Relaxed structures from a DFT study of these cases:
- an O vacancy with 2 N in place of 2 O beside it near the interface of amorphous Al2O3 on amorphous InGa3Zn2O8
- an O vacancy near the interface of amorphous Al2O3 on amorphous InGa3Zn2O8

They can include metastable forms and reference structures, such as a clean host or a free molecule. Learned potentials proposed many of the starting structures, and made any amorphous part.

A periodic cell (Al52Ga30In10N2O155Zn20), relaxed in r2SCAN:
269
Lattice="11 0 0 0 11 0 0 0 25.3497" pbc="T T T"
Ga 8.366 3.913 0.25
O 7.884 9.384 0.235
O 0.295 9.914 0.293
In 2.513 3.907 0.451
Zn 7.607 0.348 0.727
Zn 3.63 0.681 0.701
O 5.62 7.193 0.743
Ga 9.597 9.09 0.947
Ga 5.545 5.231 0.958
Ga 3.429 7.34 1.011
O 5.806 3.193 1.211
O 3.689 5.471 1.167
O 8.953 5.465 1.178
O 1.515 7.734 1.204
In 10.986 6.197 1.272
O 8.969 2.818 1.627
O 3.004 2.295 1.677
Zn 10.911 2.865 1.722
O 3.297 10.105 1.729
O 0.37 0.989 1.791
Zn 1.447 9.709 1.919
O 8.999 10.561 2.14
O 6.279 0.34 2.158
O 0.794 4.458 2.316
O 9.868 7.794 2.344
Ga 6.038 2.078 2.616
O 6.022 5.495 2.79
Zn 8.31 6.385 2.805
O 3.933 7.822 2.771
O 7.268 7.994 3.084
Ga 10.295 0.367 3.189
Zn 8.674 3.649 3.308
Ga 5.629 7.279 3.287
Ga 3.854 9.856 3.45
Ga 2.819 2.004 3.453
In 7.295 10.008 3.459
O 0.382 9.818 3.617
O 0.977 6.722 3.834
O 7.275 2.408 3.947
O 4.647 2.523 3.856
Zn 4.79 4.556 3.893
Ga 10.721 8.053 3.977
O 2.858 0.338 4.127
Ga 1.273 4.823 4.063
O 9.995 1.859 4.285
O 8.71 5.213 4.341
Zn 2.818 7.133 4.328
O 5.431 9.781 4.38
O 1.747 2.951 4.557
O 3.12 5.203 4.661
O 8.68 10.655 4.92
O 2.977 8.91 5.033
O 5.17 7.218 5.116
Zn 1.623 10.327 5.141
Ga 8.305 1.488 5.233
Ga 5.485 2.424 5.557
O 5.91 4.231 5.606
O 10.019 7.934 5.638
Zn 10.662 2.949 5.836
O 0.512 4.715 5.795
Ga 4.673 8.852 5.955
O 6.646 1.123 6.118
In 7.814 4.96 6.265
Zn 4.808 5.845 6.346
O 8.741 2.831 6.519
In 2.428 3.844 6.489
O 4.024 2.413 6.708
Zn 10.711 6.284 6.671
In 9.095 9.506 6.684
O 0.552 10.255 6.686
O 4.546 10.445 6.978
O 7.04 9.123 7.134
O 0.908 2.484 7.389
Ga 6.329 10.794 7.407
O 1.356 7.009 7.451
O 9.223 5.579 7.598
O 6.303 5.99 7.602
Zn 1.427 0.614 7.712
O 3.648 5.058 7.69
O 4.234 8.029 7.728
Ga 0.856 8.703 7.758
O 8.756 0.2 8.032
Ga 4.391 1.87 8.418
O 10.11 8.729 8.414
In 7.981 2.226 8.499
Zn 2.915 6.709 8.644
Ga 3.845 9.758 8.626
O 6.071 1.149 8.703
In 6.19 7.796 8.742
O 3.074 0.694 8.821
Ga 5.345 4.801 8.857
O 2.038 9.418 8.923
Ga 0.255 2.765 9.127
O 6.999 3.965 9.057
Zn 8.487 5.275 9.395
O 0.201 0.877 9.557
O 4.415 3.258 9.637
O 9.575 3.254 9.589
O 5.472 9.668 9.601
Ga 9.532 10.984 9.738
O 1.519 3.925 9.786
O 7.837 7.193 9.805
O 4.75 6.281 9.859
Ga 9.491 7.894 9.934
Zn 1.827 0.013 10.283
O 8.149 1.029 10.483
Zn 6.257 0.21 10.573
O 10.186 6.313 10.614
O 2.202 6.894 10.685
Ga 2.988 3.267 10.752
O 9.831 9.527 10.88
In 0.886 5.312 11.279
O 2.915 9.84 11.307
O 2.371 1.685 11.428
Ga 4.181 6.356 11.618
In 9.09 2.648 11.668
O 8.152 4.571 11.932
Ga 2.131 8.344 11.887
O 5.231 0.973 12.036
O 3.156 4.688 11.985
O 0.004 3.487 12.213
Zn 9.239 6.119 12.396
O 5.893 6.517 12.391
Zn 3.583 0.177 12.517
O 10.291 0.992 12.589
Ga 1.027 1.584 12.74
Ga 9.883 9.271 12.727
O 8.635 7.904 12.78
Al 6.813 5.091 12.95
O 3.468 7.537 12.909
O 0.582 8.32 12.971
O 5.641 3.768 13.235
O 7.897 1.857 13.266
Ga 6.101 1.986 13.273
O 0.075 5.643 13.4
O 1.879 0.072 13.506
Ga 6.863 7.9 13.588
Zn 3.765 4.086 13.733
O 6.655 9.767 13.745
O 1.706 2.815 13.956
Al 0.248 3.896 14.029
Ga 9.23 1.029 14.274
Al 0.557 7.087 14.3
O 9.705 10.151 14.316
N 7.433 6.003 14.44
Al 3.713 7.556 14.689
O 10.072 2.673 14.919
O 5.586 1.407 15.006
O 4.125 5.727 14.979
O 5.568 7.687 15.109
O 3.266 9.317 15.104
Al 1.924 10.516 15.148
O 2.038 6.878 15.164
Al 6.519 10.79 15.15
O 10.239 7.44 15.361
O 3.453 3.47 15.623
Al 5.852 5.864 15.559
Al 8.627 6.657 15.695
O 8.094 0.413 15.821
Al 1.856 2.678 15.816
Al 9.85 9.153 15.82
N 0.826 4.287 15.873
Al 2.504 5.277 15.892
O 2.233 0.995 16.065
O 8.18 8.417 16.062
O 0.562 9.8 16.091
Al 4.957 2.69 16.155
O 5.967 4.152 16.336
Al 10 3.69 16.452
O 5.708 9.927 16.455
O 9.027 5.188 16.644
Al 6.481 8.301 16.722
Al 4.057 9.419 16.697
O 8.266 2.861 16.989
O 6.81 6.44 17.076
O 4.203 7.758 17.176
Al 7.464 4.413 17.252
Al 8.076 1.199 17.429
O 4.451 1.936 17.636
O 2.687 5.414 17.634
O 2.909 10.24 17.64
O 1.682 2.606 17.838
Al 1.14 9.667 17.813
Al 2.775 1.047 17.959
O 10.422 3.483 18.232
Al 2.99 7.071 18.219
O 1.494 7.99 18.218
O 6.674 0.632 18.332
Al 1.304 4.408 18.308
O 10.317 9.155 18.274
O 9.511 0.835 18.434
O 6.901 8.582 18.439
O 0.174 5.753 18.578
O 1.01 0.272 18.662
Al 0.059 1.856 18.662
Al 7.336 6.876 18.86
O 7.653 4.811 18.984
Al 10.848 7.474 18.969
Al 9.549 5.093 19.054
O 9.079 6.887 19.061
Al 5.271 1.579 19.207
Al 6.487 10.097 19.383
Al 9.562 10.302 19.406
O 3.534 0.969 19.677
O 4.844 9.395 19.708
O 3.55 6.859 19.852
O 6.058 6.456 20.029
O 6.085 2.96 20.114
O 1.965 4.316 20.084
O 8.056 10.088 20.247
O 0.574 1.944 20.349
Al 6.234 4.738 20.516
Al 1.087 0.181 20.551
O 5.851 0.515 20.629
O 2.201 9.772 20.616
O 9.89 4.71 20.732
O 0.31 7.493 20.692
Al 5.025 7.858 20.666
Al 3.88 10.503 20.705
O 10.517 10.412 20.85
Al 3.037 5.536 20.862
Al 1.433 3.101 21.285
O 4.47 4.629 21.39
Al 6.674 1.873 21.484
Al 0.165 5.852 21.599
Al 1.843 8.176 21.567
O 6.384 8.542 21.651
O 3.706 8.255 21.92
Al 7.714 9.572 21.916
O 8.351 2.371 21.995
O 7.277 4.919 22.023
O 1.92 6.287 21.995
Al 8.954 4.243 22.19
O 1.135 0.413 22.337
O 2.8 2.482 22.272
O 0.546 4.041 22.442
O 4.034 10.97 22.499
Al 4.236 3.436 22.687
Al 10.727 10.204 22.651
O 9.866 6.061 22.793
O 9.202 9.072 22.75
O 7.21 0.1 22.877
O 5.729 2.505 22.85
Al 2.607 0.86 23.087
O 0.914 8.842 23.061
O 5.075 6.392 23.439
Al 8.532 1.36 23.474
Al 6.657 5.791 23.455
Al 4.304 7.925 23.513
Al 9.326 7.494 23.583
Al 5.486 10.816 23.55
O 10.039 0.498 23.908
O 9.334 3.799 23.965
Al 0.098 3.994 24.109
O 7.658 7.124 24.073
O 5.471 9.157 24.175
O 4.116 3.516 24.444
O 2.179 0.589 24.737
O 2.968 8.028 24.656
Al 5.775 2.62 24.778
O 6.703 4.59 24.828
Al 1.141 8.4 24.804
O 5.179 0.896 24.901
O 7.598 1.934 24.875
O 0.981 5.197 25.022
O 10.349 7.717 25.015
O 0.563 2.617 25.113
Al 6.665 8.213 25.102
Al 0.467 0.771 25.267

A periodic cell (Al52Ga30In10N2O155Zn20, charge +1, net moment 1 μB), relaxed in r2SCAN:
269
Lattice="11 0 0 0 11 0 0 0 25.3497" pbc="T T T"
Ga 8.37 3.918 0.247
O 7.883 9.392 0.232
O 0.3 9.918 0.291
In 2.519 3.911 0.452
Zn 7.603 0.353 0.727
Zn 3.63 0.684 0.699
O 5.608 7.196 0.715
Ga 9.599 9.097 0.944
Ga 5.548 5.235 0.963
Ga 3.446 7.346 1.005
O 5.807 3.2 1.209
O 3.692 5.474 1.171
O 8.959 5.471 1.173
O 1.526 7.738 1.201
In 10.994 6.203 1.272
O 8.974 2.825 1.624
O 3.007 2.297 1.679
Zn 10.917 2.872 1.715
O 3.303 10.107 1.731
O 0.376 0.996 1.787
Zn 1.452 9.707 1.916
O 8.999 10.567 2.14
O 6.278 0.352 2.165
O 0.797 4.462 2.32
O 9.873 7.802 2.345
Ga 6.039 2.091 2.618
O 6.023 5.507 2.794
Zn 8.312 6.399 2.79
O 3.943 7.824 2.776
O 7.266 8.002 3.077
Ga 10.301 0.376 3.179
Zn 8.675 3.67 3.294
Ga 5.634 7.285 3.313
Ga 2.82 2.008 3.455
Ga 3.864 9.863 3.451
In 7.295 10.015 3.456
O 0.384 9.825 3.617
O 0.97 6.723 3.844
O 7.277 2.433 3.947
O 4.646 2.537 3.859
Zn 4.783 4.569 3.892
Ga 10.72 8.062 3.979
O 2.872 0.343 4.135
Ga 1.272 4.825 4.068
O 10 1.859 4.287
O 8.72 5.231 4.334
Zn 2.812 7.138 4.312
O 5.434 9.778 4.39
O 1.75 2.954 4.567
O 3.119 5.212 4.678
O 8.667 10.665 4.926
O 2.976 8.906 5.041
O 5.186 7.219 5.141
Zn 1.626 10.331 5.133
Ga 8.307 1.506 5.224
Ga 5.481 2.44 5.558
O 5.907 4.246 5.614
O 10.043 7.957 5.657
Zn 10.677 2.942 5.83
O 0.515 4.716 5.805
Ga 4.663 8.848 5.961
O 6.646 1.141 6.115
In 7.82 4.966 6.244
Zn 4.814 5.847 6.369
O 8.745 2.849 6.518
In 2.433 3.857 6.499
O 4.025 2.423 6.719
Zn 10.712 6.285 6.66
In 9.103 9.529 6.68
O 0.57 10.269 6.692
O 4.556 10.43 6.996
O 7.061 9.125 7.168
O 0.911 2.488 7.402
Ga 6.342 10.801 7.383
O 1.323 7.011 7.501
O 9.204 5.622 7.593
O 6.31 5.978 7.636
Zn 1.452 0.629 7.702
O 3.647 5.072 7.722
O 4.239 8.016 7.752
Ga 0.86 8.722 7.761
O 8.756 0.217 8.029
Ga 4.395 1.863 8.423
In 7.983 2.224 8.493
O 10.12 8.819 8.459
Ga 3.859 9.746 8.648
O 6.071 1.135 8.7
Zn 2.906 6.723 8.65
O 3.079 0.684 8.829
In 6.202 7.795 8.755
Ga 5.342 4.794 8.879
O 2.053 9.396 8.941
Ga 0.249 2.752 9.137
O 6.989 3.942 9.095
Zn 8.447 5.272 9.356
O 0.188 0.861 9.577
O 4.41 3.249 9.645
O 9.572 3.262 9.593
O 5.464 9.639 9.655
Ga 9.525 10.952 9.736
O 1.51 3.922 9.8
O 7.845 7.18 9.846
O 4.808 6.266 9.926
Ga 9.499 7.893 9.912
Zn 1.819 10.992 10.276
O 8.15 1.018 10.486
Zn 6.257 0.215 10.56
O 10.22 6.359 10.648
O 2.242 6.886 10.735
Ga 2.983 3.258 10.753
O 9.734 9.499 10.94
In 0.889 5.303 11.291
O 2.904 9.833 11.325
O 2.354 1.68 11.426
Ga 4.153 6.364 11.637
In 9.085 2.632 11.658
O 8.151 4.579 11.942
Ga 2.133 8.346 11.931
O 5.207 1.011 11.997
O 3.149 4.683 12
O 10.995 3.469 12.218
Zn 9.22 6.145 12.347
Zn 3.573 0.198 12.497
O 5.953 6.576 12.464
O 10.272 0.975 12.607
Ga 1.01 1.577 12.736
Ga 9.848 9.249 12.777
Al 6.786 5.059 12.915
O 3.507 7.552 12.946
O 8.546 7.87 12.954
O 0.552 8.297 12.984
Ga 6.085 1.988 13.245
O 5.606 3.771 13.2
O 7.884 1.886 13.277
O 0.032 5.63 13.406
Ga 6.715 8.126 13.43
O 1.873 0.07 13.497
Zn 3.729 4.048 13.735
O 6.556 9.93 13.666
O 1.705 2.808 13.955
Al 0.235 3.881 14.029
Ga 9.217 1.024 14.278
Al 0.543 7.06 14.308
O 9.693 10.134 14.363
N 7.424 5.765 14.546
Al 3.713 7.542 14.745
O 10.072 2.651 14.925
O 5.552 1.443 14.996
O 4.136 5.732 15.006
O 5.724 7.644 15.037
O 2.033 6.855 15.147
O 3.305 9.325 15.084
Al 1.953 10.518 15.133
Al 6.48 10.856 15.152
O 10.262 7.42 15.408
O 3.437 3.481 15.628
Al 5.815 5.831 15.643
Al 8.647 6.672 15.724
O 8.058 0.428 15.81
Al 1.844 2.664 15.819
N 0.813 4.276 15.866
Al 2.487 5.258 15.889
Al 9.901 9.143 15.887
O 8.209 8.414 16.05
O 2.263 0.989 16.061
O 0.613 9.787 16.076
Al 4.93 2.691 16.173
O 5.946 4.141 16.4
O 5.72 9.898 16.418
Al 10.001 3.671 16.451
O 8.997 5.157 16.585
Al 6.548 8.315 16.709
Al 4.069 9.42 16.689
O 8.268 2.84 16.992
O 4.153 7.708 17.025
O 6.811 6.456 17.084
Al 7.472 4.373 17.277
Al 8.066 1.182 17.433
O 4.441 1.927 17.645
O 2.679 5.399 17.625
O 2.931 10.227 17.643
O 1.672 2.596 17.824
Al 1.167 9.665 17.801
Al 2.776 1.039 17.965
O 10.415 3.479 18.232
Al 2.988 7.058 18.184
O 1.497 7.985 18.204
O 10.304 9.15 18.195
O 6.66 0.613 18.323
Al 1.299 4.397 18.31
O 9.517 0.82 18.411
O 6.904 8.581 18.434
O 1.016 0.264 18.644
O 0.167 5.745 18.555
Al 0.055 1.848 18.656
Al 7.338 6.871 18.87
Al 10.853 7.464 18.949
O 7.674 4.809 18.983
O 9.084 6.886 19.037
Al 9.555 5.087 19.074
Al 5.266 1.567 19.216
Al 6.485 10.085 19.404
Al 9.574 10.289 19.38
O 3.526 0.959 19.682
O 4.828 9.383 19.668
O 3.569 6.849 19.808
O 6.063 6.442 20.03
O 6.093 2.947 20.113
O 1.964 4.311 20.072
O 8.074 10.1 20.23
O 0.578 1.939 20.338
Al 1.097 0.177 20.54
Al 6.219 4.725 20.537
O 5.849 0.497 20.625
Al 5.026 7.854 20.648
O 2.198 9.761 20.597
O 9.9 4.709 20.741
O 0.306 7.489 20.672
Al 3.878 10.482 20.702
Al 3.042 5.537 20.838
O 10.534 10.389 20.821
Al 1.434 3.097 21.282
O 4.466 4.619 21.376
Al 6.682 1.852 21.492
Al 0.171 5.853 21.606
Al 1.838 8.178 21.557
O 6.392 8.576 21.588
O 3.711 8.258 21.895
Al 7.725 9.588 21.903
O 8.357 2.374 21.99
O 7.278 4.917 22.024
O 1.93 6.296 21.97
Al 8.951 4.237 22.193
O 1.138 0.408 22.323
O 2.8 2.477 22.265
O 0.563 4.05 22.44
O 4.033 10.964 22.491
Al 10.731 10.204 22.639
Al 4.234 3.433 22.684
O 9.205 9.078 22.741
O 5.729 2.503 22.844
O 9.872 6.067 22.795
O 7.212 0.118 22.857
Al 2.607 0.857 23.08
O 0.914 8.839 23.051
O 5.081 6.399 23.395
Al 8.544 1.373 23.476
Al 6.66 5.795 23.455
Al 4.303 7.926 23.497
Al 5.486 10.823 23.542
Al 9.33 7.501 23.582
O 10.047 0.5 23.897
O 9.341 3.794 23.961
Al 0.106 3.998 24.107
O 7.659 7.134 24.061
O 5.482 9.157 24.144
O 4.118 3.519 24.441
O 2.973 8.031 24.645
O 2.182 0.587 24.73
Al 5.776 2.622 24.776
O 6.706 4.597 24.826
Al 1.145 8.403 24.8
O 5.182 0.896 24.899
O 7.599 1.938 24.872
O 0.985 5.201 25.022
O 10.352 7.724 25.015
O 0.57 2.619 25.109
Al 6.666 8.221 25.093
Al 0.473 0.773 25.263

A periodic cell (Al52Ga30In10N2O155Zn20, charge +1, net moment 1 μB), relaxed in r2SCAN:
269
Lattice="11 0 0 0 11 0 0 0 25.3497" pbc="T T T"
O 7.878 9.399 0.235
Ga 8.373 3.914 0.251
O 0.303 9.921 0.288
In 2.525 3.909 0.451
Zn 7.583 0.358 0.735
Zn 3.642 0.685 0.705
O 5.612 7.193 0.721
Ga 9.597 9.108 0.935
Ga 5.551 5.238 0.976
Ga 3.448 7.343 1.013
O 5.811 3.208 1.218
O 3.694 5.471 1.179
O 8.956 5.466 1.185
O 1.526 7.739 1.211
In 10.991 6.206 1.283
O 8.977 2.824 1.633
O 3.015 2.299 1.685
Zn 10.919 2.877 1.707
O 3.309 10.103 1.73
O 0.379 1.002 1.777
Zn 1.456 9.713 1.908
O 8.987 10.571 2.143
O 6.268 0.367 2.186
O 0.792 4.461 2.329
O 9.855 7.811 2.332
Ga 6.028 2.108 2.634
O 6.009 5.512 2.815
Zn 8.3 6.41 2.787
O 3.931 7.815 2.789
O 7.25 8.002 3.101
Ga 10.296 0.388 3.159
Zn 8.674 3.692 3.289
Ga 5.619 7.287 3.349
Ga 2.814 2.015 3.459
Ga 3.853 9.861 3.454
In 7.276 10.016 3.463
O 0.374 9.836 3.596
O 4.634 2.554 3.874
Zn 4.755 4.591 3.909
O 0.924 6.716 3.855
O 7.265 2.469 3.958
Ga 10.697 8.084 3.962
O 2.869 0.347 4.131
Ga 1.248 4.812 4.08
O 9.993 1.852 4.285
O 8.704 5.246 4.335
Zn 2.767 7.137 4.308
O 5.415 9.761 4.405
O 1.74 2.945 4.579
O 3.086 5.217 4.692
O 8.621 10.682 4.94
O 2.934 8.908 5.027
Zn 1.599 10.355 5.115
Ga 8.292 1.524 5.212
O 5.154 7.209 5.172
Ga 5.458 2.465 5.577
O 5.867 4.273 5.638
O 10.001 7.992 5.628
Zn 10.687 2.901 5.84
O 0.49 4.693 5.817
Ga 4.598 8.832 5.971
O 6.63 1.169 6.132
In 7.775 4.986 6.232
Zn 4.756 5.866 6.428
O 8.743 2.858 6.51
In 2.42 3.865 6.517
Zn 10.693 6.311 6.574
O 4.014 2.435 6.746
In 9.06 9.547 6.683
O 0.518 10.296 6.653
O 4.481 10.427 6.981
O 7.019 9.151 7.184
O 0.935 2.453 7.416
O 1.316 7.032 7.395
Ga 6.255 10.805 7.351
O 9.152 5.743 7.522
Zn 1.483 0.577 7.704
O 6.273 6.006 7.67
Ga 0.826 8.723 7.69
O 3.602 5.079 7.774
O 4.162 8.01 7.777
O 8.788 0.218 8.076
O 10.096 8.792 8.413
Ga 4.381 1.901 8.461
In 7.968 2.181 8.451
O 6.055 1.131 8.695
Zn 2.789 6.685 8.699
Ga 3.8 9.754 8.652
In 6.128 7.816 8.766
O 3.08 0.713 8.867
Ga 5.38 4.814 8.934
O 1.972 9.493 8.857
O 7.057 3.958 9.032
Ga 0.313 2.715 9.156
Zn 8.705 5.084 9.257
O 9.603 3.211 9.533
O 5.4 9.652 9.639
O 0.17 0.87 9.664
O 4.432 3.279 9.679
Ga 9.521 10.932 9.784
O 1.479 3.95 9.861
Ga 9.504 7.881 9.866
O 4.839 6.274 10
O 7.744 7.433 9.987
Zn 1.8 0.005 10.301
Zn 6.244 0.178 10.519
O 8.128 0.991 10.545
O 9.937 6.196 10.475
O 1.926 6.89 10.568
Ga 2.987 3.345 10.798
O 9.799 9.46 10.941
In 0.648 5.346 11.289
O 2.868 9.78 11.278
O 2.357 1.723 11.445
In 9.12 2.611 11.596
Zn 7.935 6.401 11.685
Ga 4.454 6.3 11.792
Ga 2.127 8.239 11.811
O 8.085 4.457 11.936
O 5.179 0.881 11.988
O 3.328 4.723 12.015
O 10.977 3.431 12.242
Zn 3.497 0.144 12.468
O 6.117 6.794 12.487
O 10.19 1.014 12.654
Ga 0.98 1.608 12.736
Ga 9.861 9.159 12.793
O 3.495 7.492 12.889
O 0.589 8.286 12.948
O 8.501 7.875 12.994
Ga 5.983 1.758 13.312
O 5.593 3.578 13.386
Al 7.277 4.108 13.424
O 0.405 5.574 13.397
O 1.819 0.072 13.486
O 7.812 2.247 13.462
Ga 6.73 8.276 13.518
Zn 3.725 4.022 13.753
O 6.605 10.085 13.763
O 1.733 2.795 13.977
Al 0.309 3.903 14.046
Ga 9.236 1.068 14.328
Al 0.647 7.057 14.258
O 9.689 10.132 14.354
N 7.488 5.55 14.596
Al 3.726 7.55 14.708
O 10.096 2.686 14.952
O 4.151 5.739 14.975
O 5.536 1.375 15.104
O 5.737 7.654 15.051
O 3.351 9.346 15.063
Al 1.966 10.52 15.125
O 2.078 6.918 15.219
O 10.315 7.419 15.303
Al 6.519 10.87 15.315
Al 5.833 5.818 15.587
Al 8.733 6.643 15.564
O 3.44 3.498 15.666
O 8.116 0.482 15.851
Al 1.859 2.67 15.851
N 0.84 4.287 15.908
Al 2.513 5.284 15.904
Al 9.928 9.117 15.85
O 8.229 8.34 16.019
O 2.273 0.988 16.062
O 0.631 9.775 16.07
Al 4.927 2.702 16.201
O 5.962 4.127 16.388
Al 10.031 3.714 16.478
O 5.758 9.854 16.498
O 9.037 5.214 16.594
Al 6.564 8.244 16.735
Al 4.088 9.404 16.694
O 8.287 2.905 17.005
O 6.769 6.402 17.102
O 4.183 7.71 17.06
Al 7.476 4.454 17.274
Al 8.104 1.253 17.479
O 2.705 5.406 17.644
O 2.945 10.223 17.635
O 4.443 1.934 17.672
O 1.688 2.591 17.841
Al 1.179 9.662 17.799
Al 2.79 1.029 17.977
Al 3.008 7.066 18.201
O 1.512 7.99 18.227
O 10.317 9.152 18.2
O 6.686 0.632 18.317
O 10.438 3.49 18.254
Al 1.317 4.408 18.307
O 9.541 0.847 18.442
O 6.949 8.556 18.446
O 0.184 5.754 18.567
O 1.033 0.26 18.65
Al 0.085 1.858 18.672
Al 7.365 6.85 18.896
O 7.698 4.824 18.998
Al 10.868 7.47 18.97
Al 9.578 5.095 19.101
O 9.107 6.889 19.093
Al 5.277 1.57 19.231
Al 6.508 10.081 19.387
Al 9.592 10.294 19.384
O 3.539 0.945 19.696
O 4.857 9.38 19.673
O 3.584 6.856 19.829
O 6.109 2.949 20.125
O 1.976 4.317 20.08
O 6.077 6.44 20.051
O 8.088 10.104 20.23
O 0.602 1.935 20.353
Al 1.117 0.172 20.547
O 5.873 0.497 20.623
Al 6.226 4.724 20.553
O 2.216 9.756 20.605
O 0.328 7.485 20.691
Al 5.047 7.853 20.661
Al 3.897 10.468 20.711
O 9.923 4.699 20.762
Al 3.056 5.539 20.848
O 10.551 10.386 20.826
Al 1.451 3.102 21.289
O 4.478 4.616 21.387
Al 6.696 1.849 21.5
Al 0.193 5.851 21.624
Al 1.857 8.176 21.566
O 6.41 8.572 21.609
O 3.73 8.272 21.906
Al 7.739 9.592 21.903
O 8.369 2.375 21.999
O 7.289 4.916 22.038
O 1.954 6.297 21.989
Al 8.96 4.236 22.202
O 1.153 0.399 22.332
O 2.815 2.473 22.269
O 0.593 4.057 22.455
O 4.052 10.968 22.498
Al 10.745 10.2 22.642
Al 4.245 3.429 22.69
O 9.216 9.081 22.745
O 9.889 6.064 22.809
O 7.224 0.12 22.863
O 5.74 2.5 22.852
Al 2.623 0.855 23.084
O 0.926 8.836 23.059
O 5.089 6.401 23.402
Al 8.555 1.374 23.485
Al 6.668 5.796 23.465
Al 4.31 7.927 23.508
Al 9.337 7.501 23.584
Al 5.5 10.822 23.551
O 10.059 0.504 23.9
O 9.352 3.793 23.969
Al 0.115 4.008 24.114
O 7.668 7.133 24.071
O 5.484 9.159 24.157
O 4.126 3.516 24.446
O 2.196 0.591 24.735
O 2.977 8.026 24.655
Al 5.785 2.627 24.783
O 6.71 4.596 24.834
Al 1.149 8.399 24.805
O 5.202 0.894 24.912
O 7.609 1.944 24.88
O 0.989 5.208 25.037
O 10.355 7.727 25.019
O 0.585 2.626 25.108
Al 6.669 8.219 25.098
Al 0.483 0.777 25.256
